Relaxed structures: LaLu2TaO7

Biaxial strain was applied to LaLu2TaO7 in the (001) plane. Positive strain is tensile. Indices refer to the conventional cell of the ordered crystal (Cmcm). The atoms and the rest of the lattice relaxed, so that the only stress is the imposed one.

LaLu2TaO7 (Cmcm), relaxed in PBEsol (VASP):
{"group": "Cmcm", "cell": {"a": 7.424, "b": 10.408, "c": 7.51}, "sites": [["La", "4a", 0, 0, 0], ["Lu", "8g", 0.2324, 0.266, 0.75], ["O", "4c", 0, 0.1415, 0.25], ["O", "4c", 0, 0.1461, 0.75], ["O", "4c", 0, 0.4328, 0.75], ["O", "16h", 0.1945, 0.3725, 0.0347], ["Ta", "4b", 0, 0.5, 0]]}

LaLu2TaO7 (Cmcm), -0.75% biaxial strain in the (001) plane, relaxed in r2SCAN (VASP):
{"group": "Cmcm", "cell": {"a": 7.425, "b": 10.39, "c": 7.572}, "sites": [["La", "4a", 0, 0, 0], ["Lu", "8g", 0.2327, 0.2661, 0.25], ["O", "4c", 0, 0.1417, 0.75], ["O", "4c", 0, 0.146, 0.25], ["O", "4c", 0, 0.4345, 0.25], ["O", "16h", 0.1938, 0.3722, 0.5338], ["Ta", "4b", 0, 0.5, 0]]}

LaLu2TaO7 (Cmcm), -0.75% biaxial strain in the (001) plane, relaxed in PBEsol (VASP):
{"group": "Cmcm", "cell": {"a": 7.368, "b": 10.328, "c": 7.552}, "sites": [["La", "4a", 0, 0, 0], ["Lu", "8g", 0.2323, 0.2663, 0.25], ["O", "4c", 0, 0.1413, 0.75], ["O", "4c", 0, 0.1449, 0.25], ["O", "4c", 0, 0.4331, 0.25], ["O", "16h", 0.1953, 0.372, 0.5345], ["Ta", "4b", 0, 0.5, 0]]}

LaLu2TaO7 (Cmcm), +0.75% biaxial strain in the (001) plane, relaxed in r2SCAN (VASP):
{"group": "Cmcm", "cell": {"a": 7.537, "b": 10.547, "c": 7.496}, "sites": [["La", "4a", 0, 0, 0], ["Lu", "8g", 0.2335, 0.265, 0.25], ["O", "4c", 0, 0.142, 0.75], ["O", "4c", 0, 0.1484, 0.25], ["O", "4c", 0, 0.4344, 0.25], ["O", "16h", 0.1923, 0.3732, 0.5342], ["Ta", "4b", 0, 0.5, 0]]}

LaLu2TaO7 (Cmcm), +0.75% biaxial strain in the (001) plane, relaxed in PBEsol (VASP):
{"group": "Cmcm", "cell": {"a": 7.479, "b": 10.484, "c": 7.472}, "sites": [["La", "4a", 0, 0, 0], ["Lu", "8g", 0.2325, 0.2656, 0.25], ["O", "4c", 0, 0.1416, 0.75], ["O", "4c", 0, 0.1472, 0.25], ["O", "4c", 0, 0.4326, 0.25], ["O", "16h", 0.1938, 0.373, 0.5349], ["Ta", "4b", 0, 0.5, 0]]}

LaLu2TaO7 (Cmcm), +1.5% biaxial strain in the (001) plane, relaxed in r2SCAN (VASP):
{"group": "Cmcm", "cell": {"a": 7.593, "b": 10.626, "c": 7.461}, "sites": [["La", "4a", 0, 0, 0], ["Lu", "8g", 0.2332, 0.2646, 0.75], ["O", "4c", 0, 0.1421, 0.25], ["O", "4c", 0, 0.1492, 0.75], ["O", "4c", 0, 0.4344, 0.75], ["O", "16h", 0.1916, 0.3736, 0.0343], ["Ta", "4b", 0, 0.5, 0]]}

LaLu2TaO7 (Cmcm), +1.5% biaxial strain in the (001) plane, relaxed in PBEsol (VASP):
{"group": "Cmcm", "cell": {"a": 7.535, "b": 10.563, "c": 7.436}, "sites": [["La", "4a", 0, 0, 0], ["Lu", "8g", 0.2327, 0.2651, 0.75], ["O", "4c", 0, 0.1416, 0.25], ["O", "4c", 0, 0.1483, 0.75], ["O", "4c", 0, 0.4325, 0.75], ["O", "16h", 0.193, 0.3735, 0.0351], ["Ta", "4b", 0, 0.5, 0]]}

LaLu2TaO7 (Cmcm), +1.5% biaxial strain in the (001) plane, other dimensions held, relaxed in r2SCAN (VASP):
{"group": "Cmcm", "cell": {"a": 7.593, "b": 10.626, "c": 7.535}, "sites": [["La", "4a", 0, 0, 0], ["Lu", "8g", 0.2338, 0.264, 0.75], ["O", "4c", 0, 0.1415, 0.25], ["O", "4c", 0, 0.1489, 0.75], ["O", "4c", 0, 0.436, 0.75], ["O", "16h", 0.1915, 0.3734, 0.0339], ["Ta", "4b", 0, 0.5, 0]]}

LaLu2TaO7 (Cmcm), +1.5% biaxial strain in the (001) plane, other dimensions held, relaxed in PBEsol (VASP):
{"group": "Cmcm", "cell": {"a": 7.535, "b": 10.563, "c": 7.509}, "sites": [["La", "4a", 0, 0, 0], ["Lu", "8g", 0.2331, 0.2646, 0.75], ["O", "4c", 0, 0.141, 0.25], ["O", "4c", 0, 0.148, 0.75], ["O", "4c", 0, 0.434, 0.75], ["O", "16h", 0.1929, 0.3733, 0.0347], ["Ta", "4b", 0, 0.5, 0]]}
